Relaxed crystal structures

SrMn2PtTe6 (P-3m1), relaxed in r2SCAN:
{"group": "P-3m1", "cell": {"a": 4.105, "c": 19.89}, "sites": [["Sr", "1a", 0, 0, 0], ["Mn", "2d", "1/3", "2/3", 0.1977], ["Pt", "1b", 0, 0, 0.5], ["Te", "2c", 0, 0, 0.2722], ["Te", "2d", "1/3", "2/3", 0.433], ["Te", "2d", "1/3", "2/3", 0.8876]]}

SrMn2PtTe6 (P1), relaxed in r2SCAN:
{"group": "P1", "cell": {"a": 4.299, "b": 6.688, "c": 87.477, "alpha": 91.99, "beta": 91.38, "gamma": 90.06}, "sites": [["Sr", "1a", 0, 0, 0], ["Sr", "1a", 0.0108, 0.0255, 0.057], ["Sr", "1a", 0.0352, 0.0516, 0.114], ["Sr", "1a", 0.0626, 0.0767, 0.1711], ["Sr", "1a", 0.4847, 0.5126, 0.0285], ["Sr", "1a", 0.5176, 0.5385, 0.0854], ["Sr", "1a", 0.547, 0.5646, 0.1423], ["Sr", "1a", 0.5746, 0.5884, 0.1989], ["Mn", "1a", 0.0986, 0.4757, 0.253], ["Mn", "1a", 0.1134, 0.4985, 0.3031], ["Mn", "1a", 0.1281, 0.5212, 0.3531], ["Mn", "1a", 0.143, 0.5439, 0.4031], ["Mn", "1a", 0.1579, 0.5668, 0.4532], ["Mn", "1a", 0.1725, 0.5898, 0.5033], ["Mn", "1a", 0.1871, 0.6136, 0.5537], ["Mn", "1a", 0.204, 0.6071, 0.602], ["Mn", "1a", 0.5912, 0.9683, 0.2282], ["Mn", "1a", 0.6057, 0.9867, 0.278], ["Mn", "1a", 0.6206, 0.0099, 0.328], ["Mn", "1a", 0.6355, 0.0325, 0.3781], ["Mn", "1a", 0.6504, 0.0552, 0.4281], ["Mn", "1a", 0.6651, 0.0778, 0.4781], ["Mn", "1a", 0.6789, 0.1001, 0.528], ["Mn", "1a", 0.6914, 0.1199, 0.5774], ["Pt", "1a", 0.2265, 0.2367, 0.6492], ["Pt", "1a", 0.2583, 0.2149, 0.713], ["Pt", "1a", 0.2893, 0.1928, 0.7761], ["Pt", "1a", 0.3123, 0.1698, 0.839], ["Pt", "1a", 0.7271, 0.7414, 0.6507], ["Pt", "1a", 0.7584, 0.7154, 0.7129], ["Pt", "1a", 0.7889, 0.6924, 0.7762], ["Pt", "1a", 0.8165, 0.6708, 0.8387], ["Te", "1a", 0.0014, 0.5254, 0.0569], ["Te", "1a", 0.0326, 0.5516, 0.1139], ["Te", "1a", 0.0451, 0.9738, 0.9421], ["Te", "1a", 0.0611, 0.5775, 0.1708], ["Te", "1a", 0.0623, 0.4737, 0.9448], ["Te", "1a", 0.0887, 0.7057, 0.2279], ["Te", "1a", 0.1054, 0.7344, 0.2781], ["Te", "1a", 0.1202, 0.757, 0.3281], ["Te", "1a", 0.1351, 0.7796, 0.3781], ["Te", "1a", 0.1501, 0.8023, 0.4282], ["Te", "1a", 0.1557, 0.4172, 0.8897], ["Te", "1a", 0.1648, 0.8249, 0.4782], ["Te", "1a", 0.1787, 0.8474, 0.5284], ["Te", "1a", 0.1923, 0.8704, 0.579], ["Te", "1a", 0.2193, 0.588, 0.6347], ["Te", "1a", 0.2346, 0.9085, 0.6655], ["Te", "1a", 0.2505, 0.5513, 0.6973], ["Te", "1a", 0.2662, 0.8784, 0.7284], ["Te", "1a", 0.2806, 0.5295, 0.7606], ["Te", "1a", 0.2975, 0.857, 0.7917], ["Te", "1a", 0.3119, 0.5059, 0.8235], ["Te", "1a", 0.3229, 0.8313, 0.8546], ["Te", "1a", 0.5014, 0.0126, 0.0286], ["Te", "1a", 0.5045, 0.9841, 0.9713], ["Te", "1a", 0.5149, 0.4597, 0.9176], ["Te", "1a", 0.5224, 0.0385, 0.0855], ["Te", "1a", 0.5487, 0.0648, 0.1425], ["Te", "1a", 0.5536, 0.9772, 0.9178], ["Te", "1a", 0.5665, 0.4841, 0.9704], ["Te", "1a", 0.5767, 0.0987, 0.1993], ["Te", "1a", 0.5979, 0.2242, 0.253], ["Te", "1a", 0.613, 0.2456, 0.303], ["Te", "1a", 0.6277, 0.2682, 0.3531], ["Te", "1a", 0.6427, 0.291, 0.4031], ["Te", "1a", 0.6576, 0.3138, 0.4531], ["Te", "1a", 0.6721, 0.3368, 0.5031], ["Te", "1a", 0.6865, 0.3605, 0.5528], ["Te", "1a", 0.7052, 0.3732, 0.6022], ["Te", "1a", 0.7188, 0.0673, 0.6339], ["Te", "1a", 0.7345, 0.3958, 0.6653], ["Te", "1a", 0.7505, 0.0521, 0.6976], ["Te", "1a", 0.7663, 0.3791, 0.7285], ["Te", "1a", 0.782, 0.0283, 0.7606], ["Te", "1a", 0.7966, 0.356, 0.7916], ["Te", "1a", 0.8048, 0.008, 0.8235], ["Te", "1a", 0.8221, 0.3359, 0.8544], ["Te", "1a", 0.9648, 0.4997, 0.9996], ["Te", "1a", 0.9929, 0.0182, 0.89]]}

SrMn2PtTe6 (Pm), relaxed in r2SCAN:
{"group": "Pm", "cell": {"a": 6.826, "b": 4.267, "c": 83.309, "beta": 90.25}, "sites": [["Pt", "1a", 0.997, 0, 0.0161], ["Pt", "1b", 0.4978, 0.5, 0.015], ["Pt", "1a", 0.0382, 0, 0.0802], ["Pt", "1b", 0.5389, 0.5, 0.0802], ["Pt", "1a", 0.0818, 0, 0.1455], ["Pt", "1b", 0.5817, 0.5, 0.1455], ["Pt", "1a", 0.1221, 0, 0.2112], ["Pt", "1b", 0.626, 0.5, 0.2098], ["Te", "1a", 0.6616, 0, -0.0006], ["Te", "1b", 0.1452, 0.5, -0.0013], ["Te", "1a", 0.3422, 0, 0.0315], ["Te", "1b", 0.8364, 0.5, 0.0315], ["Te", "1a", 0.6975, 0, 0.0642], ["Te", "1b", 0.1975, 0.5, 0.0639], ["Te", "1a", 0.3794, 0, 0.0964], ["Te", "1b", 0.8795, 0.5, 0.0962], ["Te", "1a", 0.7411, 0, 0.1295], ["Te", "1b", 0.2407, 0.5, 0.1293], ["Te", "1a", 0.423, 0, 0.1617], ["Te", "1b", 0.9231, 0.5, 0.1615], ["Te", "1a", 0.7879, 0, 0.1945], ["Te", "1b", 0.2768, 0.5, 0.1946], ["Te", "1a", 0.4771, 0, 0.2264], ["Te", "1b", 0.9586, 0.5, 0.2271], ["Mn", "1a", 0.5051, 0, 0.2608], ["Te", "1b", 0.2693, 0.5, 0.2604], ["Mn", "1b", 1.0303, 0.5, 0.286], ["Te", "1a", 0.7793, 0, 0.2845], ["Mn", "1a", 0.5355, 0, 0.3108], ["Te", "1b", 0.2823, 0.5, 0.3117], ["Mn", "1b", 1.0355, 0.5, 0.3376], ["Te", "1a", 0.7805, 0, 0.3369], ["Mn", "1a", 0.5373, 0, 0.3632], ["Te", "1b", 0.2824, 0.5, 0.3637], ["Mn", "1b", 1.0391, 0.5, 0.3897], ["Te", "1a", 0.7856, 0, 0.3892], ["Mn", "1a", 0.5381, 0, 0.4151], ["Te", "1b", 0.2856, 0.5, 0.4158], ["Mn", "1b", 1.0455, 0.5, 0.4424], ["Te", "1a", 0.79, 0, 0.4408], ["Mn", "1a", 0.5376, 0, 0.4663], ["Te", "1b", 0.2908, 0.5, 0.4682], ["Mn", "1b", 1.0607, 0.5, 0.4973], ["Te", "1a", 0.8248, 0, 0.4883], ["Te", "1a", 0.2769, 0, 0.5126], ["Mn", "1b", 0.3692, 0.5, 0.535], ["Te", "1b", 0.7537, 0.5, 0.5241], ["Te", "1b", -0.0059, 0.5, 0.5504], ["Mn", "1a", -0.1278, 0, 0.5709], ["Te", "1a", 0.4884, 0, 0.5571], ["Te", "1a", 0.2521, 0, 0.5846], ["Mn", "1b", 0.3706, 0.5, 0.6055], ["Te", "1b", 0.7506, 0.5, 0.5924], ["Te", "1b", -0.0056, 0.5, 0.6193], ["Mn", "1a", -0.1267, 0, 0.6403], ["Te", "1a", 0.4928, 0, 0.627], ["Te", "1a", 0.2533, 0, 0.654], ["Mn", "1b", 0.376, 0.5, 0.6753], ["Te", "1b", 0.7502, 0.5, 0.6615], ["Te", "1b", -0.0031, 0.5, 0.688], ["Mn", "1a", -0.1173, 0, 0.7091], ["Te", "1a", 0.4891, 0, 0.697], ["Te", "1a", 0.2484, 0, 0.7239], ["Te", "1b", 0.7422, 0.5, 0.7282], ["Sr", "1b", 0.396, 0.5, 0.754], ["Te", "1b", -0.0778, 0.5, 0.758], ["Sr", "1a", -0.1216, 0, 0.787], ["Te", "1a", 0.384, 0, 0.7847], ["Sr", "1b", 0.3851, 0.5, 0.8152], ["Te", "1b", -0.1143, 0.5, 0.816], ["Sr", "1a", -0.113, 0, 0.846], ["Te", "1a", 0.387, 0, 0.845], ["Sr", "1b", 0.3887, 0.5, 0.8754], ["Te", "1b", -0.1113, 0.5, 0.8754], ["Sr", "1a", -0.1096, 0, 0.9054], ["Te", "1a", 0.3902, 0, 0.9049], ["Sr", "1b", 0.3929, 0.5, 0.9354], ["Te", "1b", -0.1088, 0.5, 0.9352], ["Sr", "1a", 0.9061, 0, 0.9644], ["Te", "1a", 0.3879, 0, 0.9644]]}

SrMn2PtTe6 (C2/m), relaxed in r2SCAN:
{"group": "C2/m", "cell": {"a": 16.677, "b": 4.05, "c": 9.441, "beta": 109.14}, "sites": [["Pt", "2a", 0, 0, 0], ["Sr", "2c", 0, 0, 0.5], ["Mn", "4i", 0.7054, 0, 0.2868], ["Te", "4i", 0.5241, 0, 0.1996], ["Te", "4i", 0.171, 0, 1.0698], ["Te", "4i", 0.3295, 0, 0.4303]]}

SrMn2PtTe6 (Pm), relaxed in r2SCAN:
{"group": "Pm", "cell": {"a": 6.895, "b": 4.259, "c": 86.061, "beta": 89.37}, "sites": [["Pt", "1a", 0.998, 0, 0.0154], ["Pt", "1b", 0.4996, 0.5, 0.0163], ["Pt", "1a", 0.0159, 0, 0.0781], ["Pt", "1b", 0.5153, 0.5, 0.078], ["Pt", "1a", 0.0393, 0, 0.1408], ["Pt", "1b", 0.5398, 0.5, 0.1408], ["Pt", "1a", 0.0587, 0, 0.2037], ["Pt", "1b", 0.5633, 0.5, 0.2027], ["Te", "1a", 0.6548, 0, 0.0003], ["Te", "1b", 0.1676, 0.5, -0.0002], ["Te", "1a", 0.3315, 0, 0.0315], ["Te", "1b", 0.8352, 0.5, 0.0309], ["Te", "1a", 0.6794, 0, 0.0625], ["Te", "1b", 0.1784, 0.5, 0.0626], ["Te", "1a", 0.3524, 0, 0.0936], ["Te", "1b", 0.8513, 0.5, 0.0936], ["Te", "1a", 0.7031, 0, 0.1253], ["Te", "1b", 0.2032, 0.5, 0.1252], ["Te", "1a", 0.3763, 0, 0.1564], ["Te", "1b", 0.8763, 0.5, 0.1562], ["Te", "1a", 0.7288, 0, 0.1877], ["Te", "1b", 0.2208, 0.5, 0.1879], ["Te", "1a", 0.4071, 0, 0.2185], ["Te", "1b", 0.892, 0.5, 0.2191], ["Mn", "1a", 0.4203, 0, 0.251], ["Te", "1b", 0.1903, 0.5, 0.2536], ["Mn", "1b", 0.4653, 0.5, 0.2752], ["Te", "1a", 0.708, 0, 0.2724], ["Mn", "1a", 0.5089, 0, 0.3003], ["Te", "1b", 0.2632, 0.5, 0.3024], ["Mn", "1b", 0.5216, 0.5, 0.3259], ["Te", "1a", 0.7655, 0, 0.3244], ["Mn", "1a", 0.5472, 0, 0.3511], ["Te", "1b", 0.3005, 0.5, 0.3522], ["Mn", "1b", 0.5464, 0.5, 0.3767], ["Te", "1a", 0.7917, 0, 0.3759], ["Mn", "1a", 0.563, 0, 0.402], ["Te", "1b", 0.3164, 0.5, 0.4026], ["Mn", "1b", 0.5556, 0.5, 0.4276], ["Te", "1a", 0.8013, 0, 0.4272], ["Mn", "1a", 0.5673, 0, 0.453], ["Te", "1b", 0.3209, 0.5, 0.4533], ["Mn", "1b", 0.5565, 0.5, 0.4785], ["Te", "1a", 0.8024, 0, 0.4783], ["Mn", "1a", 0.5658, 0, 0.5039], ["Te", "1b", 0.3195, 0.5, 0.504], ["Mn", "1b", 0.5532, 0.5, 0.5294], ["Te", "1a", 0.7992, 0, 0.5293], ["Mn", "1a", 0.5612, 0, 0.5548], ["Te", "1b", 0.315, 0.5, 0.5549], ["Mn", "1b", 0.5482, 0.5, 0.5802], ["Te", "1a", 0.7937, 0, 0.5802], ["Mn", "1a", 0.5549, 0, 0.6057], ["Te", "1b", 0.3066, 0.5, 0.6056], ["Mn", "1b", 0.5386, 0.5, 0.6306], ["Te", "1a", 0.7825, 0, 0.6312], ["Sr", "1a", 0.7293, 0, 0.6706], ["Te", "1b", 0.393, 0.5, 0.6602], ["Te", "1b", 0.0762, 0.5, 0.6808], ["Sr", "1a", 0.2255, 0, 0.711], ["Te", "1b", 0.5985, 0.5, 0.6998], ["Te", "1b", 0.8707, 0.5, 0.7238], ["Sr", "1a", 0.7232, 0, 0.7532], ["Te", "1b", 0.3691, 0.5, 0.7411], ["Te", "1b", 0.083, 0.5, 0.7645], ["Sr", "1a", 0.2188, 0, 0.7944], ["Te", "1b", 0.5773, 0.5, 0.7828], ["Te", "1b", 0.8598, 0.5, 0.8059], ["Sr", "1a", 0.713, 0, 0.8358], ["Te", "1b", 0.3564, 0.5, 0.8242], ["Te", "1b", 0.0688, 0.5, 0.8474], ["Sr", "1a", 0.2072, 0, 0.8771], ["Te", "1b", 0.5687, 0.5, 0.8656], ["Te", "1b", 0.8486, 0.5, 0.889], ["Sr", "1a", 0.698, 0, 0.9191], ["Te", "1b", 0.3461, 0.5, 0.9066], ["Te", "1b", 0.0623, 0.5, 0.9302], ["Sr", "1a", 0.2009, 0, 0.9586], ["Te", "1b", 0.5577, 0.5, 0.9494], ["Te", "1b", 0.8615, 0.5, 0.9712]]}

SrMn2PtTe6 (P-3m1), relaxed in r2SCAN:
{"group": "P-3m1", "cell": {"a": 4.167, "c": 21.056}, "sites": [["Sr", "1a", 0, 0, 0], ["Mn", "2d", "1/3", "2/3", 0.773], ["Pt", "1b", 0, 0, 0.5], ["Te", "2c", 0, 0, 0.2851], ["Te", "2d", "1/3", "2/3", 0.4382], ["Te", "2d", "1/3", "2/3", 0.8973]]}

SrMn2PtTe6 (C2/m), relaxed in r2SCAN:
{"group": "C2/m", "cell": {"a": 6.904, "b": 12.179, "c": 8.061, "beta": 105.64}, "sites": [["Pt", "2a", 0, 0, 0], ["Mn", "4g", 0, 0.3375, 0], ["Sr", "2d", 0, 0.5, 0.5], ["Te", "4i", 0.745, 0, 0.196], ["Te", "8j", 0.221, 0.1611, 0.195]]}

SrMn2PtTe6 (C2/m), relaxed in r2SCAN:
{"group": "C2/m", "cell": {"a": 13.644, "b": 4.086, "c": 40.909, "beta": 90.87}, "sites": [["Sr", "4i", 0.0342, 0, 0.2924], ["Sr", "4i", 0.432, 0, 0.5803], ["Mn", "4i", 0.0776, 0, 0.818], ["Mn", "4i", 0.1948, 0, 0.6412], ["Mn", "4i", 0.2797, 0, 0.245], ["Mn", "4i", 0.3283, 0, 0.4739], ["Pt", "4i", 0.183, 0, 0.0356], ["Pt", "4i", 0.4489, 0, 0.8931], ["Te", "4i", 0.0091, 0, 0.0658], ["Te", "4i", 0.0968, 0, 0.1479], ["Te", "4i", 0.1294, 0, 0.481], ["Te", "4i", 0.1401, 0, 0.5724], ["Te", "4i", 0.1684, 0, 0.3642], ["Te", "4i", 0.2528, 0, 0.7114], ["Te", "4i", 0.2667, 0, 0.797], ["Te", "4i", 0.2742, 0, 0.923], ["Te", "4i", 0.3582, 0, 0.0058], ["Te", "4i", 0.3769, 0, 0.1372], ["Te", "4i", 0.4396, 0, 0.3484], ["Te", "4i", 0.4748, 0, 0.229]]}
